Relaxed structures: Fm-3m PbSe(100) on Fm-3m MgO(100)

4 cells of PbSe(100) on 9 of MgO(100), with [01-1] along [011]; the film is strained by +2.1% and +2.1% in the plane and −0.4% along its normal. The learned potential PET-MAD placed the film on the substrate, for up to three pairs of terminations. DFT then relaxed up to 6 Å on each side of the interface, with the rest of the substrate held and the rest of the film rigid, and the same atoms of each slab alone.

The interface (81 Mg, 81 O, 32 Pb and 32 Se atoms), relaxed in r2SCAN+rVV10:
226
Lattice="8.8772 0 0 0 8.8772 0 0 0 56" pbc="T T F"
Mg 2.956 0 7.407
Mg 5.915 0 7.407
Mg 8.875 0 7.407
O 1.477 1.479 7.391
O 4.436 1.479 7.391
O 7.396 1.479 7.391
Mg 2.956 2.959 7.407
Mg 5.915 2.959 7.407
Mg 8.875 2.959 7.407
O 1.477 4.438 7.391
O 4.436 4.438 7.391
O 7.396 4.438 7.391
Mg 2.956 5.918 7.407
Mg 5.915 5.918 7.407
Mg 8.875 5.918 7.407
O 1.477 7.397 7.391
O 4.436 7.397 7.391
O 7.396 7.397 7.391
O 2.956 -0.001 9.514
O 5.915 -0.001 9.514
O 8.874 -0.001 9.514
Mg 1.477 1.479 9.495
Mg 4.436 1.479 9.495
Mg 7.395 1.479 9.495
O 2.956 2.958 9.514
O 5.915 2.958 9.514
O 8.874 2.958 9.514
Mg 1.477 4.439 9.495
Mg 4.436 4.439 9.495
Mg 7.395 4.439 9.495
O 2.956 5.918 9.514
O 5.915 5.918 9.514
O 8.874 5.918 9.514
Mg 1.477 7.397 9.495
Mg 4.436 7.397 9.495
Mg 7.395 7.397 9.495
Mg 2.957 0 11.59
Mg 5.916 0 11.59
Mg 8.875 0 11.59
O 1.478 1.479 11.607
O 4.437 1.479 11.607
O 7.396 1.479 11.607
Mg 2.957 2.959 11.59
Mg 5.916 2.959 11.59
Mg 8.875 2.959 11.59
O 1.478 4.438 11.607
O 4.437 4.438 11.607
O 7.396 4.438 11.607
Mg 2.957 5.918 11.59
Mg 5.916 5.918 11.59
Mg 8.875 5.918 11.59
O 1.478 7.397 11.607
O 4.437 7.397 11.607
O 7.396 7.397 11.607
O 0 0 13.69
O 2.959 0 13.69
O 5.918 0 13.69
Mg 1.48 1.48 13.69
Mg 4.439 1.48 13.69
Mg 7.398 1.48 13.69
O 0 2.959 13.69
O 2.959 2.959 13.69
O 5.918 2.959 13.69
Mg 1.48 4.439 13.69
Mg 4.439 4.439 13.69
Mg 7.398 4.439 13.69
O 0 5.918 13.69
O 2.959 5.918 13.69
O 5.918 5.918 13.69
Mg 1.48 7.398 13.69
Mg 4.439 7.398 13.69
Mg 7.398 7.398 13.69
Mg 0 0 15.782
Mg 2.959 0 15.782
Mg 5.918 0 15.782
O 1.48 1.48 15.782
O 4.439 1.48 15.782
O 7.398 1.48 15.782
Mg 0 2.959 15.782
Mg 2.959 2.959 15.782
Mg 5.918 2.959 15.782
O 1.48 4.439 15.782
O 4.439 4.439 15.782
O 7.398 4.439 15.782
Mg 0 5.918 15.782
Mg 2.959 5.918 15.782
Mg 5.918 5.918 15.782
O 1.48 7.398 15.782
O 4.439 7.398 15.782
O 7.398 7.398 15.782
O 0 0 17.875
O 2.959 0 17.875
O 5.918 0 17.875
Mg 1.48 1.48 17.875
Mg 4.439 1.48 17.875
Mg 7.398 1.48 17.875
O 0 2.959 17.875
O 2.959 2.959 17.875
O 5.918 2.959 17.875
Mg 1.48 4.439 17.875
Mg 4.439 4.439 17.875
Mg 7.398 4.439 17.875
O 0 5.918 17.875
O 2.959 5.918 17.875
O 5.918 5.918 17.875
Mg 1.48 7.398 17.875
Mg 4.439 7.398 17.875
Mg 7.398 7.398 17.875
Mg 2.958 0 19.965
Mg 5.924 0 19.972
Mg 8.872 0 19.974
O 1.474 1.486 19.97
O 4.444 1.485 19.969
O 7.399 1.486 19.977
Mg 2.959 2.965 19.973
Mg 5.923 2.963 19.977
Mg 8.873 2.963 19.978
O 1.474 4.438 19.978
O 4.445 4.438 19.977
O 7.399 4.438 19.982
Mg 2.959 5.912 19.973
Mg 5.923 5.914 19.977
Mg 8.874 5.913 19.977
O 1.474 7.392 19.969
O 4.444 7.392 19.969
O 7.399 7.391 19.977
O 2.958 0 22.019
O 5.926 0 22.056
O 8.869 0 22.061
Mg 1.473 1.485 22.059
Mg 4.443 1.485 22.055
Mg 7.399 1.488 22.092
O 2.959 2.967 22.059
O 5.931 2.969 22.105
O 8.867 2.971 22.109
Mg 1.472 4.438 22.093
Mg 4.448 4.438 22.09
Mg 7.4 4.438 22.107
O 2.959 5.91 22.058
O 5.931 5.907 22.103
O 8.868 5.906 22.108
Mg 1.474 7.392 22.057
Mg 4.443 7.393 22.053
Mg 7.399 7.389 22.091
Mg 2.955 0 24.062
O 1.499 1.462 24.134
O 4.42 1.459 24.13
Mg 2.965 2.937 24.132
Mg 2.965 5.941 24.128
O 1.499 7.415 24.131
O 4.42 7.417 24.127
Mg 0.021 8.876 24.138
Mg 5.895 8.875 24.122
O 7.394 1.46 24.225
Mg 5.885 2.927 24.245
O 1.505 4.44 24.236
O 4.426 4.439 24.213
Mg 5.886 5.95 24.239
O 7.394 7.415 24.218
Mg 0.033 2.924 24.259
Mg 0.033 5.954 24.254
O 7.401 4.439 24.396
Pb 7.393 4.458 27.211
Pb 3.074 0.008 27.325
Pb 7.275 0.05 27.312
Se 5.157 2.172 27.279
Se 0.633 2.342 27.262
Pb 2.734 4.472 27.292
Se 0.655 6.575 27.263
Se 5.138 6.744 27.279
Se 2.884 0.024 30.143
Se 7.36 0.02 30.196
Pb 0.654 2.26 30.193
Pb 5.139 2.286 30.193
Se 2.907 4.456 30.184
Pb 5.143 6.642 30.187
Pb 0.651 6.668 30.19
Se 7.325 4.462 30.255
Pb 2.905 0.023 33.339
Pb 7.343 0.023 33.339
Se 0.685 2.242 33.339
Se 5.124 2.242 33.339
Pb 2.905 4.462 33.339
Pb 7.343 4.462 33.339
Se 0.685 6.681 33.339
Se 5.124 6.681 33.339
Se 2.905 0.023 36.398
Se 7.343 0.023 36.398
Pb 0.685 2.242 36.398
Pb 5.124 2.242 36.398
Se 2.905 4.462 36.398
Se 7.343 4.462 36.398
Pb 0.685 6.681 36.398
Pb 5.124 6.681 36.398
Pb 2.905 0.023 39.458
Pb 7.343 0.023 39.458
Se 0.685 2.242 39.458
Se 5.124 2.242 39.458
Pb 2.905 4.462 39.458
Pb 7.343 4.462 39.458
Se 0.685 6.681 39.458
Se 5.124 6.681 39.458
Se 2.905 0.023 42.518
Se 7.343 0.023 42.518
Pb 0.685 2.242 42.518
Pb 5.124 2.242 42.518
Se 2.905 4.462 42.518
Se 7.343 4.462 42.518
Pb 0.685 6.681 42.518
Pb 5.124 6.681 42.518
Pb 2.9 0.02 45.738
Pb 7.339 0.02 45.738
Se 0.676 2.232 45.723
Se 5.115 2.232 45.723
Pb 2.9 4.459 45.738
Pb 7.339 4.459 45.738
Se 0.676 6.67 45.723
Se 5.115 6.67 45.723
Se 2.899 0.006 48.614
Se 7.338 0.006 48.614
Pb 0.68 2.248 48.58
Pb 5.119 2.248 48.58
Se 2.899 4.444 48.614
Se 7.338 4.444 48.614
Pb 0.68 6.686 48.58
Pb 5.119 6.686 48.58

The strained slab of Fm-3m PbSe(100) alone (32 Pb and 32 Se atoms), relaxed in r2SCAN+rVV10:
64
Lattice="8.8772 0 0 0 8.8772 0 0 0 34.56" pbc="T T F"
Pb 7.169 0.047 6.626
Se 5.245 2.247 6.597
Se 0.649 2.401 6.602
Pb 7.325 4.322 6.625
Pb 2.731 4.48 6.626
Se 0.808 6.683 6.601
Se 5.087 6.84 6.601
Pb 2.884 8.76 6.623
Se 2.9 0.075 9.497
Se 7.359 0.055 9.5
Pb 0.671 2.268 9.487
Pb 5.11 2.26 9.485
Se 2.917 4.495 9.498
Se 7.341 4.514 9.496
Pb 0.675 6.7 9.489
Pb 5.106 6.71 9.486
Pb 2.883 0.036 12.687
Pb 7.322 0.036 12.687
Se 0.664 2.255 12.687
Se 5.102 2.255 12.687
Pb 2.883 4.474 12.687
Pb 7.322 4.474 12.687
Se 0.664 6.694 12.687
Se 5.102 6.694 12.687
Se 2.883 0.036 15.746
Se 7.322 0.036 15.746
Pb 0.664 2.255 15.746
Pb 5.102 2.255 15.746
Se 2.883 4.474 15.746
Se 7.322 4.474 15.746
Pb 0.664 6.694 15.746
Pb 5.102 6.694 15.746
Pb 2.883 0.036 18.806
Pb 7.322 0.036 18.806
Se 0.664 2.255 18.806
Se 5.102 2.255 18.806
Pb 2.883 4.474 18.806
Pb 7.322 4.474 18.806
Se 0.664 6.694 18.806
Se 5.102 6.694 18.806
Se 2.883 0.036 21.866
Se 7.322 0.036 21.866
Pb 0.664 2.255 21.866
Pb 5.102 2.255 21.866
Se 2.883 4.474 21.866
Se 7.322 4.474 21.866
Pb 0.664 6.694 21.866
Pb 5.102 6.694 21.866
Pb 2.879 0.033 25.086
Pb 7.317 0.033 25.086
Se 0.655 2.244 25.071
Se 5.093 2.244 25.071
Pb 2.879 4.472 25.086
Pb 7.317 4.472 25.086
Se 0.655 6.683 25.071
Se 5.093 6.683 25.071
Pb 0.659 2.261 27.928
Pb 5.098 2.261 27.928
Pb 0.659 6.699 27.928
Pb 5.098 6.699 27.928
Se 2.878 0.018 27.963
Se 7.316 0.018 27.963
Se 2.878 4.457 27.963
Se 7.316 4.457 27.963
